Relaxed structures from a DFT study of interstitial H in amorphous In-Ga-Zn oxide (In:Ga:Zn = 10:1:1)

They can include metastable forms and reference structures, such as a clean host or a free molecule. Learned potentials proposed many of the starting structures, and made any amorphous part.

A periodic cell (Ga6HIn60O105Zn6, charge +1), relaxed in r2SCAN:
178
Lattice="13.2396 0 0 0 13.2396 0 0 0 13.2396" pbc="T T T"
O 9.751 10.294 0.002
In 8.444 3.579 0.443
O 4.991 7.817 0.381
In 6.245 9.695 0.409
Zn 9.156 12.152 0.366
O 9.361 1.671 0.549
O 1.095 3.437 0.52
In 0.818 7.926 0.561
In 2.099 11.379 0.605
O 7.071 11.749 0.567
O 11.38 12.573 0.621
O 5.943 1.043 0.888
O 8.012 5.845 0.915
In 5.999 6.003 1.036
O 1.495 0.317 1.115
O 2.501 6.709 1.108
O 3.504 2.742 1.225
In 11.11 5.576 1.245
In 9.456 8.532 1.312
O 3.853 12.274 1.322
O 6.459 3.743 1.385
O 2.252 9.427 1.476
O 0.195 11.044 1.508
O 12.015 1.746 1.691
In 3.142 4.779 1.674
O 7.53 8.845 1.769
In 12.875 13.033 2.078
O 9.566 3.979 2.248
In 7.126 13.212 2.219
In 0.122 3.279 2.339
In 3.779 8.146 2.328
O 5.084 9.987 2.25
In 2.888 1.216 2.434
O 9.132 12.644 2.396
In 9.922 1.825 2.542
O 13.231 7.878 2.546
O 10.649 9.753 2.522
O 10.22 6.932 2.638
O 4.749 5.902 2.737
O 12.181 4.821 2.978
Ga 4.362 11.573 2.99
Ga 6.58 3.087 3.088
O 1.763 4.741 3.239
In 0.986 9.784 3.199
O 7.784 1.736 3.296
In 8.757 5.565 3.374
Zn 6.559 9.063 3.419
O 1.3 2.083 3.615
In 9.426 10.971 3.587
O 4.925 2.473 3.796
In 11.507 8.283 3.775
O 5.933 12.38 3.765
O 3.531 0.025 3.892
O 2.862 10.785 3.924
In 0.887 6.529 3.991
O 7.612 7.137 4.086
O 2.256 8.116 4.078
O 0.242 12.768 4.054
O 4.951 8.216 4.195
O 10.838 1.45 4.314
O 7.003 4.422 4.314
H 4.617 3.157 4.415
O 7.814 10.044 4.538
In 5.678 6.271 4.677
O 12.776 9.858 4.66
In 5.278 0.717 5.086
In 12.802 1.202 5.144
In 1.764 3.633 5.091
O 12.271 6.747 5.058
O 9.566 4.842 5.248
In 11.616 4.755 5.179
In 2.096 12.366 5.203
O 10.203 11.714 5.349
In 3.506 9.276 5.386
O 10.334 8.746 5.489
O 12.957 3.246 5.554
In 9.714 0.443 5.699
In 8.37 8.097 5.826
O 4.407 5.086 5.931
O 1.39 5.56 5.885
O 7.631 13.207 5.867
In 8.009 3.669 6.078
In 7.091 11.245 6.12
O 3.043 2.585 6.263
O 5.184 10.351 6.295
In 11.481 10.377 6.29
O 6.211 2.285 6.426
O 6.485 7.145 6.497
O 3.902 13.203 6.463
O 0.965 0.306 6.593
O 2.457 10.765 6.647
Zn 11.553 7.444 6.831
O 11.56 0.601 6.892
O 9.104 2.09 6.92
In 2.966 6.193 7.001
O 3.699 8.06 7.135
In 4.693 3.465 7.274
O 7.71 9.612 7.253
O 11.562 5.472 7.436
O 12.647 9.015 7.453
O 9.566 7.4 7.627
In 5.666 8.762 7.696
In 7.338 0.904 7.809
In 2.551 1.091 7.806
Zn 1.222 9.902 7.807
In 4.221 11.599 7.789
O 7.797 4.659 7.957
Zn 6.509 6.087 8.097
O 6.373 12.25 8.125
Ga 12.914 13.173 8.057
O 10.541 10.686 8.337
In 10.629 1.943 8.488
In 9.678 5.494 8.52
In 13.138 4.836 8.6
O 0.135 11.426 8.643
O 12.649 2.845 8.742
O 5.056 4.929 8.847
O 1.91 5.578 8.783
In 9.006 9.106 8.805
O 3.571 2.587 8.884
O 6.974 7.795 9.109
O 8.947 0.536 9.196
O 3.582 12.972 9.219
O 0.997 0.687 9.251
O 4.894 10.102 9.251
O 6.513 2.007 9.393
O 2.037 9.28 9.44
O 11.695 0.408 9.539
In 12.139 9.654 9.492
O 9.88 3.575 9.551
O 12.913 7.719 9.921
In 10.208 12.15 9.968
In 6.388 11.335 10.096
In 6.559 3.944 10.206
In 3.166 4.246 10.181
In 1.692 7.386 10.22
O 8.368 10.742 10.182
In 4.626 1.219 10.253
Ga 13.178 1.919 10.325
O 10.351 8.779 10.432
O 10.003 6.026 10.543
O 12.471 5.123 10.611
In 0.683 12.206 10.619
O 4.155 7.572 10.86
O 1.476 3.01 10.992
Ga 10.823 4.211 11.032
In 6.138 7.568 10.958
In 3.42 9.754 10.967
O 12.02 11.193 11.041
In 8.021 1.095 11.06
O 6.236 13.161 11.125
O 4.76 3.263 11.188
O 6.95 5.67 11.269
O 11.81 2.663 11.54
O 2.275 5.683 11.477
In 11.651 7.27 11.507
Zn 9.04 9.601 11.643
O 0.202 0.654 11.84
O 2.159 11.318 11.779
O 9.57 13.11 11.815
O 7.425 2.881 11.931
O 5.176 10.616 11.975
O 3.8 0.943 12.206
In 0.546 4.604 12.161
In 8.697 6.338 12.182
O 2.183 8.271 12.151
O 7.582 8.391 12.173
Ga 3.487 6.865 12.61
In 1.876 1.674 12.724
O 12.584 8.842 12.693
In 11.234 1.132 12.814
O 10.107 4.55 12.752
In 5.224 12.659 12.974
O 10.278 7.268 13.143
In 5.181 2.758 13.175
O 4.407 5.167 13.184
O 12.784 6.104 13.233
In 11.854 10.66 13.177

A periodic cell (Ga6HIn60O105Zn6, charge +1), relaxed in HSE06:
178
Lattice="13.2396 0 0 0 13.2396 0 0 0 13.2396" pbc="T T T"
O 9.741 10.277 0.007
In 8.431 3.592 0.429
In 6.224 9.695 0.418
Zn 9.125 12.126 0.37
O 1.04 3.372 0.477
O 4.971 7.841 0.466
O 9.355 1.695 0.577
In 0.819 7.919 0.577
In 2.078 11.387 0.59
O 7.036 11.737 0.578
O 11.388 12.574 0.608
O 7.984 5.809 0.805
O 5.938 1.03 0.862
O 1.481 0.323 1.097
In 6.013 6.037 1.07
O 2.52 6.723 1.148
In 11.095 5.572 1.226
O 3.496 2.786 1.256
In 9.431 8.518 1.316
O 3.829 12.265 1.301
O 6.461 3.727 1.384
O 2.237 9.451 1.472
O 0.191 11.061 1.51
O 11.997 1.738 1.701
In 3.208 4.817 1.739
O 7.492 8.772 1.744
In 12.867 13.042 2.068
In 7.112 13.227 2.221
In 0.113 3.281 2.305
O 9.51 3.992 2.251
In 3.775 8.218 2.326
O 5.095 10.033 2.274
In 2.831 1.245 2.412
O 9.092 12.608 2.381
O 10.602 9.715 2.545
In 9.914 1.871 2.561
O 10.219 6.913 2.626
O 0.009 7.875 2.556
O 4.82 5.83 2.782
O 12.133 4.769 2.941
Ga 4.344 11.616 2.984
Ga 6.61 3.106 3.095
O 1.75 4.762 3.224
In 0.98 9.8 3.19
O 7.789 1.734 3.279
In 8.808 5.55 3.446
Zn 6.567 9.08 3.414
O 1.284 2.12 3.594
In 9.438 10.984 3.596
O 4.944 2.53 3.81
In 11.514 8.263 3.762
O 5.895 12.457 3.774
O 3.483 0.066 3.865
O 2.862 10.809 3.929
In 0.935 6.561 3.999
O 0.249 12.802 4.04
O 7.65 7.115 4.118
O 2.269 8.159 4.064
O 4.954 8.206 4.169
O 10.831 1.432 4.313
H 4.666 3.234 4.413
O 7.05 4.406 4.351
O 7.822 10.062 4.533
O 12.774 9.839 4.64
In 5.705 6.28 4.698
O 12.303 6.729 5.033
In 5.185 0.768 5.069
In 12.796 1.208 5.144
In 1.766 3.64 5.073
In 11.66 4.752 5.159
In 2.085 12.369 5.203
O 9.625 4.793 5.26
O 10.287 11.708 5.317
In 3.519 9.288 5.376
O 10.352 8.703 5.491
O 12.976 3.246 5.553
In 9.754 0.419 5.721
O 1.456 5.573 5.85
In 8.377 8.104 5.843
O 7.727 13.158 5.918
O 4.453 5.094 5.971
In 8.047 3.649 6.093
In 7.086 11.245 6.121
O 3.031 2.608 6.274
In 11.487 10.34 6.273
O 5.186 10.359 6.29
O 6.196 2.241 6.43
O 3.861 13.2 6.441
O 6.489 7.169 6.497
O 0.961 0.303 6.588
O 2.46 10.759 6.645
Zn 11.569 7.433 6.823
O 11.574 0.613 6.891
O 9.11 2.071 6.934
In 2.99 6.183 7.018
O 3.717 8.048 7.098
O 7.718 9.621 7.242
In 4.704 3.449 7.279
O 11.596 5.492 7.454
O 12.643 9.02 7.462
O 9.561 7.41 7.644
In 5.659 8.775 7.683
In 7.339 0.89 7.807
In 2.537 1.1 7.804
Zn 1.242 9.899 7.837
In 4.22 11.613 7.775
O 7.843 4.684 7.911
Zn 6.531 6.08 8.086
O 6.355 12.254 8.12
Ga 12.914 13.166 8.055
O 10.532 10.69 8.339
In 10.624 1.939 8.502
In 9.704 5.509 8.527
In 13.134 4.808 8.625
O 12.646 2.829 8.741
O 0.138 11.416 8.659
O 5.074 4.903 8.847
O 1.901 5.57 8.778
In 9.002 9.124 8.797
O 3.57 2.586 8.887
O 6.949 7.82 9.081
O 8.931 0.543 9.217
O 0.987 0.678 9.242
O 4.886 10.12 9.238
O 3.59 12.998 9.187
O 6.492 1.998 9.387
O 2.087 9.216 9.434
O 11.677 0.384 9.517
O 9.925 3.602 9.528
In 12.106 9.658 9.484
O 12.908 7.755 9.973
In 10.191 12.155 9.974
In 6.374 11.337 10.084
In 6.528 3.914 10.225
In 3.155 4.224 10.179
In 1.67 7.37 10.248
O 8.347 10.744 10.179
In 4.615 1.215 10.257
Ga 13.166 1.907 10.324
O 10.331 8.783 10.426
O 12.504 5.095 10.626
O 10.053 6.027 10.551
In 0.656 12.196 10.619
In 6.158 7.55 10.922
O 4.188 7.606 10.939
O 1.464 3.01 10.981
Ga 10.846 4.203 11.036
In 3.421 9.738 10.972
O 12 11.181 11.038
In 7.995 1.078 11.065
O 7.018 5.676 11.131
O 6.215 13.149 11.121
O 4.745 3.258 11.22
O 11.763 2.605 11.513
O 2.301 5.675 11.47
In 11.645 7.298 11.537
Zn 9.017 9.595 11.643
O 0.206 0.638 11.814
O 2.127 11.288 11.768
O 9.539 13.104 11.826
O 7.446 2.873 11.911
O 5.158 10.613 11.98
In 8.707 6.332 12.14
O 3.779 0.941 12.202
In 0.58 4.62 12.171
O 2.167 8.241 12.165
O 7.563 8.376 12.158
Ga 3.499 6.875 12.645
In 1.851 1.654 12.688
O 12.567 8.844 12.75
In 11.186 1.139 12.839
O 10.128 4.537 12.757
In 5.211 12.651 12.972
O 10.257 7.267 13.144
In 5.157 2.753 13.208
O 4.428 5.208 13.216
O 12.788 6.105 13.232
In 11.837 10.665 13.171

A periodic cell (Ga6HIn60O105Zn6, charge +1), relaxed in r2SCAN:
178
Lattice="13.2396 0 0 0 13.2396 0 0 0 13.2396" pbc="T T T"
O 12.726 6.058 0.029
O 9.759 10.299 0.004
In 2.164 10.625 0.253
Zn 9.098 12.13 0.341
O 4.998 7.823 0.398
In 6.226 9.687 0.411
In 8.441 3.561 0.498
O 7.017 11.747 0.529
O 9.419 1.683 0.556
O 1.099 3.495 0.565
In 0.731 7.765 0.644
O 11.489 12.571 0.659
O 5.76 0.951 0.949
O 8.007 5.835 0.954
In 5.992 5.973 1.025
O 2.46 6.651 1.05
O 3.52 2.813 1.117
O 3.592 11.973 1.097
H 2.462 13.017 1.189
O 1.77 0.522 1.297
In 11.065 5.538 1.296
In 9.444 8.529 1.329
O 6.446 3.72 1.416
O 0.383 11.032 1.384
In 3.121 4.794 1.63
O 2.208 9.157 1.64
O 12.11 1.71 1.725
O 7.542 8.928 1.797
In 13.07 13.009 2.025
O 5.027 9.957 2.235
In 7.083 13.2 2.207
O 9.616 3.982 2.262
O 9.108 12.633 2.344
In 0.133 3.295 2.388
In 3.81 8.037 2.418
O 10.667 9.756 2.515
In 9.935 1.78 2.551
O 13.186 7.848 2.616
In 3.139 1.624 2.739
O 4.716 5.95 2.724
O 10.184 6.925 2.663
Ga 4.233 11.557 2.879
O 12.196 4.837 3.03
Ga 6.463 3.029 3.14
O 7.79 1.741 3.229
In 0.972 9.765 3.25
O 1.791 4.772 3.273
In 8.713 5.536 3.385
Zn 6.528 9.111 3.428
In 9.424 10.981 3.561
O 1.328 2.143 3.704
O 5.872 12.313 3.68
O 3.458 13.158 3.731
O 4.9 2.318 3.768
In 11.463 8.274 3.805
O 2.813 10.731 3.929
O 0.237 12.779 4.046
In 0.842 6.518 4.064
O 7.588 7.127 4.083
O 2.242 8.061 4.184
O 4.968 8.216 4.245
O 10.83 1.475 4.34
O 6.97 4.406 4.316
O 7.825 10.047 4.53
In 5.665 6.247 4.699
O 12.729 9.88 4.663
In 5.329 0.692 5.018
O 12.212 6.744 5.102
In 12.801 1.208 5.157
In 1.748 3.701 5.154
In 11.573 4.744 5.216
In 2.096 12.383 5.166
O 9.524 4.846 5.276
In 3.507 9.293 5.401
O 10.143 11.726 5.36
O 10.307 8.767 5.506
O 12.93 3.253 5.589
In 9.698 0.465 5.712
O 7.58 0.006 5.814
In 8.361 8.085 5.817
O 4.353 5.169 5.987
O 1.319 5.59 5.983
In 7.971 3.679 6.111
In 7.125 11.258 6.104
O 5.209 10.375 6.265
In 11.444 10.395 6.302
O 3.893 0.01 6.37
O 2.943 2.631 6.356
O 6.224 2.325 6.477
O 6.51 7.129 6.511
O 0.954 0.296 6.603
O 2.464 10.803 6.646
O 11.55 0.601 6.918
O 9.1 2.096 6.944
Zn 11.534 7.447 6.866
In 2.924 6.267 7.046
In 4.652 3.492 7.224
O 3.728 8.101 7.153
O 7.724 9.62 7.247
O 11.546 5.461 7.472
O 12.628 9.031 7.458
O 9.567 7.399 7.646
In 5.695 8.775 7.665
In 4.255 11.656 7.71
In 7.34 0.934 7.808
In 2.544 1.114 7.81
Zn 1.207 9.93 7.778
O 7.79 4.664 8.011
Zn 6.491 6.095 8.122
O 6.408 12.273 8.102
Ga 12.921 13.181 8.073
O 10.534 10.701 8.35
In 10.639 1.934 8.521
In 9.671 5.49 8.55
In 13.15 4.834 8.601
O 0.136 11.433 8.663
O 12.656 2.847 8.786
O 1.906 5.6 8.825
In 9.002 9.105 8.813
O 3.592 2.61 8.901
O 5.054 4.938 8.866
O 6.965 7.819 9.129
O 8.957 0.527 9.208
O 4.931 10.15 9.172
O 3.621 13.003 9.153
O 1.004 0.705 9.277
O 6.566 1.999 9.447
O 2.053 9.21 9.353
In 12.138 9.681 9.496
O 11.715 0.399 9.584
O 9.878 3.558 9.595
O 12.904 7.762 9.969
In 10.209 12.152 9.993
In 6.411 11.363 10.077
In 4.635 1.243 10.234
In 6.56 3.946 10.205
In 3.193 4.3 10.192
O 8.376 10.743 10.195
In 1.667 7.419 10.277
Ga 13.225 1.947 10.371
O 10.351 8.796 10.445
O 12.468 5.141 10.621
O 10.001 6.031 10.565
In 0.661 12.253 10.643
In 3.504 9.758 10.759
O 4.143 7.59 10.854
O 1.513 3.059 11.02
In 6.136 7.552 10.977
In 8.014 1.089 11.068
Ga 10.834 4.207 11.057
O 12.039 11.193 11.078
O 6.222 13.157 11.136
O 4.764 3.285 11.199
O 6.96 5.659 11.279
O 2.241 5.768 11.511
In 11.619 7.285 11.519
O 11.854 2.679 11.589
O 2.248 11.319 11.581
Zn 9.024 9.589 11.659
O 9.575 13.109 11.845
O 0.292 0.695 11.92
O 5.192 10.574 11.916
O 7.376 2.843 12.008
O 3.807 0.94 12.165
In 0.536 4.613 12.171
In 8.696 6.316 12.211
O 7.584 8.368 12.199
O 2.231 8.464 12.243
Ga 3.497 6.933 12.631
O 12.615 8.821 12.747
In 1.976 1.773 12.779
O 10.077 4.541 12.761
In 11.286 1.123 12.854
In 5.12 12.603 12.941
O 4.413 5.227 13.139
In 5.261 2.717 13.153
O 10.269 7.267 13.166
In 11.864 10.649 13.214

A periodic cell (Ga6HIn60O105Zn6, charge +1), relaxed in HSE06:
178
Lattice="13.2396 0 0 0 13.2396 0 0 0 13.2396" pbc="T T T"
O 12.727 6.072 0.014
O 9.742 10.284 0.011
In 2.144 10.675 0.275
Zn 9.041 12.1 0.337
In 6.19 9.686 0.415
O 1.042 3.436 0.52
In 8.425 3.578 0.492
O 4.957 7.852 0.466
O 6.979 11.733 0.549
O 9.41 1.709 0.59
In 0.74 7.769 0.639
O 11.519 12.576 0.644
O 5.761 0.952 0.936
O 7.99 5.804 0.862
O 3.507 2.858 1.126
In 6.012 6.035 1.054
O 2.457 6.64 1.056
O 3.585 11.992 1.099
H 2.452 13.042 1.192
O 1.764 0.538 1.289
In 11.058 5.536 1.277
In 9.409 8.513 1.338
O 6.442 3.724 1.431
O 0.382 11.05 1.409
O 2.213 9.173 1.611
O 12.094 1.705 1.743
In 3.19 4.833 1.68
O 7.479 8.813 1.758
In 13.067 13.024 2.029
In 7.07 13.214 2.218
O 9.577 3.996 2.261
O 5.032 10.002 2.256
O 9.071 12.604 2.33
In 0.14 3.288 2.36
In 3.819 8.078 2.419
O 10.611 9.719 2.536
In 9.923 1.829 2.576
O 13.207 7.844 2.614
In 3.133 1.642 2.722
O 4.751 5.967 2.748
O 10.185 6.905 2.65
Ga 4.22 11.589 2.886
O 12.169 4.792 2.986
O 7.783 1.741 3.229
Ga 6.472 3.041 3.152
In 0.98 9.764 3.235
O 1.794 4.787 3.258
In 8.753 5.519 3.442
Zn 6.536 9.146 3.418
In 9.447 11.007 3.573
O 1.343 2.175 3.679
O 5.851 12.367 3.698
O 3.432 13.183 3.726
O 4.894 2.332 3.756
In 11.473 8.255 3.786
O 2.804 10.751 3.932
O 0.242 12.817 4.045
In 0.888 6.542 4.054
O 7.629 7.101 4.118
O 2.267 8.091 4.152
O 4.984 8.229 4.237
O 10.815 1.447 4.344
O 6.993 4.395 4.345
O 7.839 10.073 4.518
O 12.731 9.86 4.634
In 5.691 6.269 4.719
In 5.275 0.721 5.016
In 1.75 3.704 5.136
O 12.246 6.729 5.074
In 12.787 1.211 5.166
In 11.613 4.745 5.187
In 2.086 12.389 5.169
O 9.578 4.779 5.268
O 10.222 11.723 5.34
In 3.517 9.307 5.392
O 10.326 8.727 5.503
O 12.945 3.251 5.568
In 9.726 0.441 5.743
In 8.371 8.094 5.833
O 1.381 5.605 5.933
O 7.65 13.209 5.86
O 4.406 5.184 6.025
In 8.001 3.654 6.116
In 7.117 11.257 6.101
O 5.209 10.388 6.272
In 11.456 10.357 6.282
O 3.87 0.015 6.364
O 2.933 2.664 6.375
O 6.219 2.295 6.478
O 6.514 7.162 6.512
O 0.954 0.298 6.602
O 2.469 10.803 6.644
O 11.561 0.614 6.922
Zn 11.55 7.436 6.854
O 9.102 2.074 6.965
In 2.943 6.257 7.051
O 3.739 8.091 7.114
In 4.665 3.483 7.224
O 7.731 9.632 7.234
O 11.577 5.478 7.483
O 12.627 9.038 7.465
O 9.568 7.41 7.66
In 5.686 8.788 7.656
In 4.252 11.67 7.707
In 7.341 0.923 7.817
In 2.532 1.125 7.809
Zn 1.23 9.931 7.811
O 7.84 4.69 7.95
Zn 6.519 6.085 8.103
O 6.39 12.28 8.109
Ga 12.919 13.176 8.076
O 10.527 10.704 8.352
In 10.633 1.931 8.542
In 13.142 4.807 8.628
In 9.697 5.503 8.555
O 0.139 11.425 8.679
O 12.652 2.83 8.79
O 1.895 5.583 8.807
In 9.002 9.125 8.803
O 3.601 2.602 8.901
O 5.077 4.911 8.866
O 6.948 7.84 9.097
O 3.619 13.023 9.133
O 8.941 0.535 9.237
O 4.92 10.162 9.173
O 0.993 0.697 9.27
O 2.103 9.147 9.341
O 6.549 1.992 9.453
In 12.109 9.687 9.489
O 11.695 0.373 9.565
O 9.915 3.585 9.576
O 12.898 7.795 10.015
In 10.191 12.157 10.004
In 6.396 11.362 10.07
In 4.621 1.233 10.242
In 6.516 3.919 10.231
In 3.178 4.271 10.175
O 8.355 10.743 10.193
In 1.645 7.405 10.297
Ga 13.217 1.937 10.378
O 10.333 8.802 10.439
O 12.501 5.107 10.635
O 10.051 6.033 10.57
In 0.641 12.246 10.644
In 3.503 9.735 10.771
In 6.16 7.526 10.933
O 4.182 7.615 10.913
O 1.502 3.057 11.011
In 7.985 1.078 11.079
Ga 10.856 4.199 11.062
O 12.018 11.188 11.073
O 6.205 13.145 11.136
O 4.737 3.276 11.226
O 7.028 5.659 11.158
O 2.276 5.745 11.486
In 11.612 7.318 11.548
O 11.804 2.615 11.563
O 2.196 11.258 11.578
Zn 9.002 9.577 11.658
O 0.31 0.681 11.898
O 5.165 10.582 11.928
O 9.537 13.105 11.862
O 7.364 2.831 12.015
O 3.788 0.929 12.163
In 0.576 4.637 12.181
In 8.71 6.307 12.174
O 7.561 8.348 12.18
O 2.196 8.399 12.227
Ga 3.502 6.933 12.648
In 1.961 1.762 12.755
O 10.091 4.532 12.762
O 12.593 8.835 12.797
In 11.24 1.131 12.888
In 5.113 12.607 12.945
In 5.253 2.73 13.181
O 4.456 5.266 13.166
O 10.246 7.273 13.166
In 11.841 10.661 13.204

A periodic cell (Ga6HIn60O105Zn6, charge -1), relaxed in r2SCAN:
178
Lattice="13.2396 0 0 0 13.2396 0 0 0 13.2396" pbc="T T T"
In 11.815 10.679 0.055
O 4.963 7.848 0.409
In 6.222 9.691 0.427
Zn 9.12 12.194 0.433
O 1.039 3.473 0.518
In 8.448 3.566 0.467
In 0.82 7.925 0.544
O 9.401 1.68 0.572
In 2.136 11.412 0.645
O 7.062 11.729 0.662
O 11.396 12.61 0.687
O 5.992 1.016 0.923
O 8.011 5.828 0.934
O 3.46 2.744 1.009
In 6.001 6.031 1.023
O 1.575 0.341 1.14
O 2.488 6.705 1.087
In 11.114 5.575 1.256
In 9.45 8.565 1.309
O 6.45 3.747 1.371
O 3.909 12.268 1.365
O 2.26 9.42 1.465
In 3.158 4.769 1.6
O 0.235 11.081 1.559
O 12.04 1.767 1.738
O 7.487 8.714 1.722
In 12.952 13.085 2.104
O 9.661 4.01 2.192
In 3.772 8.121 2.341
O 5.087 9.995 2.301
In 3.07 1.281 2.424
In 0.16 3.291 2.376
O 10.734 9.768 2.441
In 7.092 13.196 2.381
O 13.226 7.83 2.542
O 9.115 12.624 2.478
In 9.921 1.829 2.578
O 10.207 6.944 2.624
O 4.732 5.912 2.705
O 12.252 4.881 3.003
Ga 6.404 3.016 3.079
Ga 4.342 11.567 3.07
O 1.816 4.719 3.181
In 0.994 9.728 3.186
O 7.796 1.802 3.276
In 8.694 5.552 3.279
Zn 6.562 9.021 3.399
O 4.784 2.306 3.532
O 1.394 2.07 3.569
In 9.549 10.919 3.67
In 11.513 8.248 3.772
O 5.852 12.436 3.949
O 3.369 13.17 3.883
In 0.849 6.454 3.974
O 2.838 10.709 3.954
O 7.604 7.131 4.066
O 2.247 8.043 4.062
O 0.19 12.784 4.108
O 4.948 8.18 4.206
O 6.922 4.396 4.257
O 10.859 1.605 4.374
O 7.772 10.121 4.434
In 5.669 6.228 4.664
O 12.836 9.763 4.686
In 1.935 3.597 5.016
In 4.888 0.939 5.091
O 9.514 4.773 5.082
O 12.227 6.721 5.122
In 12.837 1.246 5.174
In 11.562 4.678 5.166
O 10.19 9.01 5.232
O 10.534 11.824 5.237
In 2.002 12.28 5.229
In 3.473 9.211 5.394
O 13.074 3.281 5.474
In 9.825 0.454 5.735
O 1.498 5.503 5.805
In 8.397 8.111 5.786
In 8.007 3.617 5.972
O 4.458 5.123 6.038
In 6.966 11.294 5.975
O 7.872 13.105 5.962
O 3.178 2.462 6.187
O 5.135 10.328 6.283
In 11.504 10.334 6.276
O 6.208 2.229 6.396
O 6.526 7.159 6.46
O 3.78 13.111 6.481
O 0.945 0.292 6.641
O 2.407 10.7 6.665
O 9.111 2.117 6.93
O 11.595 0.706 6.953
In 2.956 6.191 7.037
Zn 11.825 7.246 7.008
O 3.74 8.041 7.144
O 7.715 9.659 7.177
In 4.74 3.452 7.278
O 11.299 5.102 7.333
O 9.725 7.461 7.538
O 12.623 9.046 7.503
In 5.716 8.766 7.658
In 7.364 0.879 7.768
In 2.551 1.055 7.833
O 7.785 4.657 7.838
In 4.182 11.544 7.804
H 0.039 6.606 7.861
Zn 1.193 9.884 7.866
Zn 6.469 6.055 8.017
O 6.302 12.275 8.094
Ga 12.909 13.2 8.113
O 10.551 10.743 8.337
In 10.631 2.02 8.504
In 13.075 4.909 8.522
In 9.595 5.501 8.481
In 9.033 9.149 8.735
O 0.144 11.45 8.719
O 12.661 2.909 8.799
O 2.074 5.519 8.837
O 3.588 2.564 8.863
O 5.132 4.889 8.875
O 7.042 7.768 9.051
O 8.957 0.534 9.195
O 3.576 12.928 9.249
O 1.001 0.712 9.297
O 4.935 10.066 9.252
O 6.535 1.989 9.38
O 2.119 9.24 9.417
In 12.113 9.724 9.544
O 11.693 0.461 9.583
O 9.769 3.546 9.639
In 10.209 12.185 9.998
O 12.956 7.88 10.078
In 6.392 11.357 10.056
In 4.646 1.188 10.243
In 6.575 3.922 10.212
In 3.178 4.235 10.202
In 1.712 7.353 10.195
O 8.365 10.756 10.152
Ga 13.195 1.961 10.36
O 10.326 8.806 10.412
O 9.968 6.059 10.491
O 12.439 5.185 10.587
In 0.664 12.239 10.695
O 4.179 7.574 10.872
In 6.162 7.558 10.882
In 8.043 1.109 11.038
O 1.505 3.012 11.021
Ga 10.805 4.243 11.015
In 3.424 9.751 10.988
O 11.992 11.236 11.114
O 6.276 13.15 11.135
O 4.766 3.234 11.181
O 6.952 5.658 11.266
O 2.253 5.685 11.508
In 11.63 7.305 11.529
O 11.839 2.728 11.584
Zn 9.015 9.617 11.627
O 2.143 11.305 11.812
O 9.574 13.135 11.848
O 0.208 0.7 11.893
O 7.395 2.853 11.966
O 5.176 10.626 11.984
In 0.502 4.608 12.138
O 2.185 8.279 12.134
O 7.564 8.389 12.138
O 3.834 0.883 12.187
In 8.688 6.335 12.175
Ga 3.488 6.88 12.604
O 10.064 4.581 12.719
In 11.27 1.156 12.843
In 1.934 1.719 12.766
O 12.526 8.867 12.799
In 5.27 12.648 13.001
In 5.263 2.712 13.148
O 4.431 5.216 13.138
O 10.243 7.288 13.131
O 12.75 6.117 13.22
O 9.694 10.333 13.235
